Relaxed structures: CuZn(110) on HfN(110) (rock salt structure)

The metal film is strained to fit the substrate, and the learned potential PET-MAD placed it. DFT then relaxed the substrate's upper half and the film's two nearest planes, with the rest of the film rigid.

The interface (16 Cu, 18 Hf, 18 N and 16 Zn atoms), relaxed in r2SCAN+rVV10:
68
Lattice="3.1926 4.515 0 -6.3852 4.515 0 0 0 27.8368" pbc="T T F"
Hf -0.002 0.004 5.5
Hf -3.194 4.519 5.5
Hf -0.002 4.519 5.5
N -3.194 2.262 5.567
N -0.002 2.262 5.567
N -3.194 6.777 5.567
Hf -1.598 2.262 6.962
Hf 1.594 2.262 6.962
N -4.79 4.52 7.036
N -1.597 4.52 7.036
N 1.595 4.52 7.036
Hf -1.598 6.777 6.962
Hf 0 0 8.647
N -3.193 2.257 8.647
N 0 2.257 8.647
Hf -3.193 4.515 8.647
Hf 0 4.515 8.647
N -3.193 6.772 8.647
N -4.792 4.511 10.241
Hf -1.599 2.253 10.292
Hf 1.591 2.254 10.281
N -1.588 4.51 10.258
N 1.587 4.512 10.258
Hf -1.591 6.768 10.281
N -0.001 2.252 11.902
Hf -3.19 4.513 11.887
Hf -0.004 4.509 11.949
Hf 3.185 4.51 11.889
N -3.196 6.768 11.878
N -0.007 6.768 11.898
N -4.788 4.51 13.221
N -1.61 4.491 13.304
N 1.599 4.518 13.295
Hf -1.609 2.257 13.507
Hf -4.783 6.716 13.49
Hf -1.61 6.815 13.484
Cu 2.415 4.535 15.168
Cu -2.265 4.505 15.26
Zn -4.732 4.49 15.852
Zn -3.158 6.775 15.922
Cu -0.656 6.787 15.911
Cu 0.757 2.19 15.958
Zn 0.082 4.495 16.01
Zn -1.545 2.23 16.242
Zn -1.645 5.507 17.795
Zn 1.727 3.455 17.874
Zn -0.018 1.006 18.038
Zn -3.092 3.448 18.023
Cu -4.027 5.682 18.148
Cu -0.646 3.324 18.248
Cu -2.267 7.798 18.157
Cu 0.725 5.654 18.256
Zn -1.567 2.234 20.25
Cu 0.827 2.234 20.25
Zn -4.76 4.492 20.25
Cu -2.365 4.492 20.25
Zn 0.029 4.492 20.25
Cu 2.424 4.492 20.25
Zn -3.164 6.749 20.25
Cu -0.769 6.749 20.25
Zn 0.029 1.105 22.305
Zn -3.164 3.363 22.305
Cu -0.769 3.363 22.305
Zn 1.625 3.363 22.305
Cu -3.962 5.621 22.305
Zn -1.567 5.62 22.305
Cu 0.827 5.62 22.305
Cu -2.365 7.878 22.305

The substrate's slab alone (18 Hf and 18 N atoms), relaxed in r2SCAN+rVV10:
36
Lattice="3.1926 4.515 0 -6.3852 4.515 0 0 0 27.8368" pbc="T T F"
Hf -0.002 0.004 5.5
Hf -3.194 4.519 5.5
Hf -0.002 4.519 5.5
N -3.194 2.262 5.567
N -0.002 2.262 5.567
N -3.194 6.777 5.567
Hf -1.598 2.262 6.962
Hf 1.594 2.262 6.962
N -4.79 4.52 7.036
N -1.597 4.52 7.036
N 1.595 4.52 7.036
Hf -1.598 6.777 6.962
Hf 0 0 8.647
N -3.193 2.257 8.647
N 0 2.257 8.647
Hf -3.193 4.515 8.647
Hf 0 4.515 8.647
N -3.193 6.772 8.647
N -4.789 4.516 10.25
N -1.596 4.516 10.25
N 1.596 4.516 10.25
Hf -1.596 2.258 10.284
Hf 1.597 2.258 10.284
Hf -1.596 6.773 10.284
N 0 2.256 11.884
Hf -3.192 4.513 11.947
Hf 0.001 4.513 11.947
N -3.192 6.771 11.884
N 0 6.771 11.884
Hf -3.192 9.028 11.947
N -4.788 4.515 13.342
N -1.596 4.515 13.342
N 1.597 4.515 13.342
Hf -1.596 2.255 13.413
Hf -4.788 6.77 13.413
Hf -1.596 6.77 13.413

The strained film alone (16 Cu and 16 Zn atoms), relaxed in r2SCAN+rVV10:
32
Lattice="3.1926 4.515 0 -6.3852 4.515 0 0 0 27.8368" pbc="T T F"
Zn -1.407 1.441 15
Zn -4.599 3.699 15
Zn 0.19 3.699 15
Zn -3.003 5.956 15
Cu 0.989 1.44 15.487
Cu -2.204 3.697 15.487
Cu 2.585 3.697 15.487
Cu -0.608 5.955 15.487
Cu -0.606 2.567 17.331
Cu -3.799 4.825 17.331
Cu 0.99 4.825 17.331
Cu -2.202 7.082 17.331
Zn 0.192 0.31 17.576
Zn -3.001 2.568 17.576
Zn 1.788 2.568 17.576
Zn -1.405 4.825 17.576
Zn -1.404 1.438 19.637
Cu 0.991 1.438 19.637
Zn -4.596 3.696 19.637
Cu -2.202 3.696 19.637
Zn 0.193 3.696 19.637
Cu 2.587 3.696 19.637
Zn -3 5.953 19.637
Cu -0.605 5.954 19.637
Zn 0.193 0.31 21.692
Zn -3 2.567 21.692
Cu -0.605 2.567 21.692
Zn 1.789 2.567 21.692
Cu -3.798 4.825 21.692
Zn -1.404 4.825 21.692
Cu 0.991 4.825 21.692
Cu -2.202 7.082 21.692
